Relaxed structures from a DFT study of the etch step *Mg + *OH + HBr(g) → *Mg-Br + H2O(g) (HBr turning OH into H2O) on hydroxylated MgO(111), with 13.1 bridging OH per nm²

They can include metastable forms, forms that only their symmetry keeps from distorting, and reference structures, such as a clean host or a free molecule. Many lattices were held, and may come from another functional. Learned potentials proposed many of the starting structures, and made any amorphous part.

A slab (24 H, 36 Mg and 48 O atoms), relaxed in r2SCAN+rVV10 with the first 36 atoms held:
108
Lattice="10.2758 0 0 -5.1379 8.8991 0 0 0 22.5" pbc="T T F"
H 0.854 1.482 6
H 5.992 1.482 6
H 3.423 2.966 6
H 8.561 2.966 6
H 0.854 4.449 6
H 5.992 4.449 6
H -1.714 5.932 6
H 3.423 5.932 6
H 0.854 7.415 6
H 5.992 7.415 6
H -1.715 8.898 6
H 3.424 8.898 6
O 0.855 1.48 6.954
O 5.993 1.48 6.954
O 3.424 2.963 6.954
O 8.562 2.963 6.954
O 0.855 4.446 6.954
O 5.993 4.446 6.954
O -1.714 5.929 6.954
O 3.424 5.929 6.954
O 0.855 7.412 6.954
O 5.993 7.412 6.954
O -1.714 8.896 6.954
O 3.424 8.896 6.954
Mg 2.567 1.48 8.017
Mg 7.705 1.48 8.017
Mg -0.002 2.963 8.017
Mg 5.136 2.963 8.017
Mg 2.567 4.446 8.017
Mg 7.705 4.446 8.017
Mg -0.002 5.93 8.017
Mg 5.136 5.93 8.017
Mg -2.57 7.413 8.017
Mg 2.567 7.413 8.017
Mg -0.002 8.896 8.017
Mg 5.136 8.896 8.017
O 4.28 1.48 9.232
O 9.418 1.48 9.233
O 1.711 2.963 9.233
O 6.849 2.963 9.233
O -0.858 4.446 9.233
O 4.28 4.446 9.233
O 1.711 5.93 9.232
O 6.849 5.93 9.233
O -0.858 7.413 9.233
O 4.28 7.413 9.233
O -3.427 8.896 9.233
O 1.711 8.896 9.233
Mg 0.855 1.48 10.442
Mg 5.993 1.48 10.442
Mg 3.424 2.963 10.442
Mg 8.562 2.963 10.442
Mg 0.855 4.446 10.442
Mg 5.993 4.446 10.442
Mg -1.714 5.929 10.442
Mg 3.424 5.929 10.442
Mg 0.855 7.413 10.442
Mg 5.993 7.413 10.442
Mg -1.714 8.896 10.442
Mg 3.424 8.896 10.442
O 2.568 1.48 11.651
O 7.705 1.48 11.651
O -0.002 2.963 11.651
O 5.136 2.963 11.651
O 2.567 4.446 11.651
O 7.705 4.446 11.651
O -0.002 5.93 11.651
O 5.136 5.93 11.651
O -2.57 7.412 11.651
O 2.567 7.413 11.651
O -0.002 8.896 11.651
O 5.136 8.896 11.651
Mg 4.28 1.48 12.867
Mg 9.418 1.48 12.867
Mg 1.711 2.963 12.867
Mg 6.849 2.963 12.867
Mg -0.858 4.446 12.867
Mg 4.28 4.446 12.867
Mg 1.711 5.929 12.868
Mg 6.849 5.929 12.867
Mg -0.858 7.413 12.867
Mg 4.28 7.413 12.867
Mg -3.427 8.896 12.867
Mg 1.711 8.896 12.867
O 0.855 1.48 13.927
O 5.993 1.48 13.927
O 3.424 2.963 13.927
O 8.562 2.963 13.927
O 0.855 4.446 13.927
O 5.993 4.446 13.927
O -1.714 5.929 13.927
O 3.424 5.929 13.927
O 0.855 7.413 13.927
O 5.993 7.413 13.927
O -1.714 8.896 13.927
O 3.424 8.896 13.927
H 0.851 1.478 14.881
H 5.991 1.479 14.882
H 3.42 2.965 14.881
H 8.56 2.964 14.881
H 0.852 4.447 14.882
H 5.99 4.443 14.881
H -1.718 5.929 14.882
H 3.423 5.929 14.882
H 0.851 7.412 14.881
H 5.991 7.411 14.882
H -1.717 8.897 14.882
H 3.42 8.895 14.881

A slab (1 Br, 25 H, 36 Mg and 48 O atoms), relaxed in r2SCAN+rVV10 with the first 36 atoms held:
110
Lattice="10.2758 0 0 -5.1379 8.8991 0 0 0 22.5" pbc="T T F"
H 0.854 1.482 6
H 5.992 1.482 6
H 3.423 2.966 6
H 8.561 2.966 6
H 0.854 4.449 6
H 5.992 4.449 6
H -1.714 5.932 6
H 3.423 5.932 6
H 0.854 7.415 6
H 5.992 7.415 6
H -1.715 8.898 6
H 3.424 8.898 6
O 0.855 1.48 6.954
O 5.993 1.48 6.954
O 3.424 2.963 6.954
O 8.562 2.963 6.954
O 0.855 4.446 6.954
O 5.993 4.446 6.954
O -1.714 5.929 6.954
O 3.424 5.929 6.954
O 0.855 7.412 6.954
O 5.993 7.412 6.954
O -1.714 8.896 6.954
O 3.424 8.896 6.954
Mg 2.567 1.48 8.017
Mg 7.705 1.48 8.017
Mg -0.002 2.963 8.017
Mg 5.136 2.963 8.017
Mg 2.567 4.446 8.017
Mg 7.705 4.446 8.017
Mg -0.002 5.93 8.017
Mg 5.136 5.93 8.017
Mg -2.57 7.413 8.017
Mg 2.567 7.413 8.017
Mg -0.002 8.896 8.017
Mg 5.136 8.896 8.017
O -0.856 1.482 9.233
O 4.28 1.48 9.234
O 1.714 2.965 9.237
O 6.846 2.961 9.228
O -0.856 4.446 9.229
O 4.275 4.446 9.239
O 1.714 5.928 9.236
O 6.845 5.931 9.228
O -0.856 7.411 9.232
O 4.28 7.413 9.234
O -3.426 8.896 9.231
O 1.712 8.897 9.231
Mg 8.562 0 10.449
Mg 0.854 1.469 10.439
Mg 3.432 2.96 10.447
Mg 8.553 2.956 10.431
Mg 0.86 4.445 10.432
Mg 5.99 4.445 10.448
Mg -1.724 5.936 10.43
Mg 3.432 5.931 10.444
Mg 0.853 7.425 10.435
Mg -1.714 8.894 10.449
Mg 5.993 1.481 10.451
Mg 5.993 7.412 10.45
O 2.568 1.471 11.644
O 7.708 1.484 11.649
O 7.697 4.446 11.614
O 0.011 5.913 11.649
O -2.569 7.408 11.648
O 2.568 7.421 11.643
O 0.013 2.98 11.653
O 5.132 2.965 11.658
O 2.55 4.448 11.696
O 5.131 5.927 11.66
O 0 8.894 11.652
O 5.137 8.896 11.652
Mg 1.712 2.899 12.823
Mg -0.908 4.447 12.775
Mg 1.708 5.997 12.807
Mg 6.84 0.008 12.895
Mg 4.282 1.48 12.881
Mg 9.409 1.475 12.888
Mg 6.866 2.965 12.889
Mg 4.304 4.444 12.902
Mg -3.411 5.926 12.888
Mg -0.869 7.415 12.886
Mg 4.28 7.407 12.878
Mg -3.436 8.883 12.895
O 3.418 0.006 13.928
O 0.85 1.487 13.921
O 5.986 1.494 13.933
O -1.669 2.991 13.896
O 3.383 2.985 13.939
O 6.008 4.446 13.936
O -1.672 5.902 13.894
O 3.367 5.893 13.949
O 0.85 7.401 13.918
O 5.981 7.394 13.933
O 3.418 8.879 13.928
O 1.005 4.443 14.175
H 1.916 4.51 14.529
H -1.599 3.169 14.845
H -1.596 5.725 14.843
H 8.571 0.069 14.88
H 6.056 1.496 14.887
H 0.798 1.583 14.873
H 3.487 2.807 14.874
H 6.146 4.447 14.883
H 3.497 6.115 14.872
H 0.791 7.304 14.869
H -4.213 7.395 14.886
H -1.703 8.821 14.88
H 0.409 4.441 15.021
Br -0.693 4.464 16.693

A slab (1 Br, 23 H, 36 Mg and 47 O atoms), relaxed in r2SCAN+rVV10 with the first 36 atoms held:
107
Lattice="10.2758 0 0 -5.1379 8.8991 0 0 0 22.5" pbc="T T F"
H 0.854 1.482 6
H 5.992 1.482 6
H 3.423 2.966 6
H 8.561 2.966 6
H 0.854 4.449 6
H 5.992 4.449 6
H -1.714 5.932 6
H 3.423 5.932 6
H 0.854 7.415 6
H 5.992 7.415 6
H -1.714 8.898 6
H 3.424 8.898 6
O 0.855 1.48 6.954
O 5.993 1.48 6.954
O 3.424 2.963 6.954
O 8.562 2.963 6.954
O 0.855 4.446 6.954
O 5.993 4.446 6.954
O -1.714 5.929 6.954
O 3.424 5.929 6.954
O 0.855 7.412 6.954
O 5.993 7.412 6.954
O -1.714 8.896 6.954
O 3.424 8.896 6.954
Mg 2.567 1.48 8.016
Mg 7.705 1.48 8.016
Mg -0.002 2.963 8.016
Mg 5.136 2.963 8.016
Mg 2.567 4.446 8.016
Mg 7.705 4.446 8.016
Mg -0.002 5.93 8.016
Mg 5.136 5.93 8.016
Mg -2.57 7.413 8.016
Mg 2.567 7.413 8.016
Mg -0.002 8.896 8.016
Mg 5.136 8.896 8.016
O 4.281 1.482 9.228
O 9.419 1.478 9.228
O 1.712 2.961 9.228
O 6.852 2.969 9.237
O -0.859 4.447 9.236
O 4.277 4.447 9.228
O 1.703 5.93 9.236
O 6.85 5.93 9.236
O -0.858 7.412 9.236
O 4.277 7.413 9.228
O -3.423 8.889 9.236
O 1.712 8.898 9.228
Mg 3.426 0.007 10.438
Mg 0.857 1.476 10.445
Mg 5.995 1.484 10.446
Mg 3.423 2.963 10.446
Mg 8.564 2.953 10.438
Mg 0.862 4.439 10.437
Mg 5.982 4.444 10.438
Mg -1.715 5.929 10.44
Mg 3.418 5.929 10.446
Mg 0.862 7.42 10.438
Mg 5.983 7.415 10.437
Mg 3.424 8.896 10.446
O 5.142 0.008 11.631
O 2.572 1.473 11.647
O 7.709 1.487 11.646
O 0.004 2.952 11.631
O 5.139 2.971 11.647
O 2.559 4.446 11.646
O 5.123 5.93 11.631
O 2.559 7.413 11.647
O 5.14 8.889 11.646
O -2.555 4.476 11.679
O -0.036 5.93 11.679
O -2.554 7.384 11.679
Mg -0.824 4.386 12.818
Mg 6.779 5.93 12.818
Mg -0.823 7.473 12.818
Mg 1.708 0 12.88
Mg 6.855 0.002 12.886
Mg 4.28 1.489 12.886
Mg 9.418 1.471 12.884
Mg 1.717 2.958 12.885
Mg 6.846 2.961 12.882
Mg 4.272 4.443 12.885
Mg 1.714 5.93 12.881
Mg 4.271 7.415 12.885
O 0.854 1.48 13.919
O 5.992 1.48 13.919
O -1.711 2.968 13.901
O 3.423 2.963 13.923
O 0.847 4.446 13.902
O 5.994 4.453 13.902
O 3.423 5.929 13.919
O 0.848 7.414 13.902
O 5.994 7.408 13.902
O -1.711 8.891 13.902
O 3.424 8.896 13.923
H -1.696 3.162 14.838
H 0.672 4.531 14.838
H 6.158 4.561 14.838
H -4.116 7.296 14.838
H 0.669 7.326 14.838
H -1.697 8.693 14.838
H 0.857 1.471 14.874
H 5.992 1.481 14.874
H 3.421 2.965 14.878
H 3.42 5.93 14.874
H 3.427 8.896 14.878
Br -1.716 5.931 15.171

A slab (1 Br, 23 H, 36 Mg and 47 O atoms), relaxed in r2SCAN+rVV10 with the first 36 atoms held:
107
Lattice="10.2758 0 0 -5.1379 8.8991 0 0 0 22.5" pbc="T T F"
H 0.854 1.482 6
H 5.992 1.482 6
H 3.423 2.966 6
H 8.561 2.966 6
H 0.854 4.449 6
H 5.992 4.449 6
H -1.714 5.932 6
H 3.423 5.932 6
H 0.854 7.415 6
H 5.992 7.415 6
H -1.715 8.898 6
H 3.424 8.898 6
O 0.855 1.48 6.954
O 5.993 1.48 6.954
O 3.424 2.963 6.954
O 8.562 2.963 6.954
O 0.855 4.446 6.954
O 5.993 4.446 6.954
O -1.714 5.929 6.954
O 3.424 5.929 6.954
O 0.855 7.412 6.954
O 5.993 7.412 6.954
O -1.714 8.896 6.954
O 3.424 8.896 6.954
Mg 2.567 1.48 8.017
Mg 7.705 1.48 8.017
Mg -0.002 2.963 8.017
Mg 5.136 2.963 8.017
Mg 2.567 4.446 8.017
Mg 7.705 4.446 8.017
Mg -0.002 5.93 8.017
Mg 5.136 5.93 8.017
Mg -2.57 7.413 8.017
Mg 2.567 7.413 8.017
Mg -0.002 8.896 8.017
Mg 5.136 8.896 8.017
O -0.854 1.487 9.236
O 4.281 1.478 9.228
O 1.71 2.964 9.236
O 6.846 2.963 9.228
O -0.857 4.446 9.236
O 4.272 4.446 9.236
O 1.71 5.929 9.236
O 6.846 5.93 9.228
O -0.854 7.406 9.236
O 4.281 7.415 9.228
O -3.426 8.894 9.228
O 1.712 8.898 9.228
Mg 8.564 0.001 10.445
Mg 0.857 1.47 10.438
Mg 5.992 1.48 10.446
Mg 3.431 2.956 10.437
Mg 8.551 2.961 10.437
Mg 0.855 4.446 10.44
Mg 5.987 4.446 10.446
Mg -1.725 5.932 10.437
Mg 3.431 5.937 10.438
Mg 0.857 7.423 10.438
Mg 5.992 7.413 10.446
Mg -1.712 8.892 10.445
O 0.002 0.004 11.646
O 2.573 1.469 11.63
O 7.709 1.488 11.646
O 5.128 2.963 11.646
O 7.692 4.446 11.63
O 5.128 5.93 11.646
O -2.567 7.405 11.646
O 2.573 7.424 11.63
O 0.002 8.889 11.646
O 0.015 2.992 11.679
O 2.533 4.446 11.68
O 0.015 5.9 11.679
Mg 1.745 2.902 12.817
Mg -0.929 4.446 12.815
Mg 1.745 5.99 12.817
Mg 6.849 0.005 12.885
Mg 4.285 1.475 12.885
Mg 9.415 1.477 12.881
Mg 6.84 2.96 12.885
Mg 4.282 4.446 12.882
Mg 6.84 5.932 12.885
Mg -0.861 7.415 12.881
Mg 4.286 7.417 12.885
Mg -3.427 8.887 12.885
O 0.857 1.486 13.901
O 5.991 1.48 13.923
O -1.713 2.97 13.901
O 3.415 2.962 13.901
O 5.992 4.446 13.919
O -1.712 5.922 13.901
O 3.415 5.93 13.902
O 0.857 7.406 13.901
O 5.991 7.412 13.923
O -1.716 8.895 13.918
O 3.422 8.895 13.918
H 0.873 1.683 14.838
H 3.241 3.045 14.839
H -1.541 3.082 14.836
H -1.542 5.809 14.836
H 3.241 5.845 14.839
H 0.873 7.209 14.838
H 5.996 1.478 14.878
H 5.991 4.446 14.874
H 5.994 7.413 14.878
H -1.711 8.892 14.874
H 3.426 8.898 14.874
Br 0.852 4.445 15.175
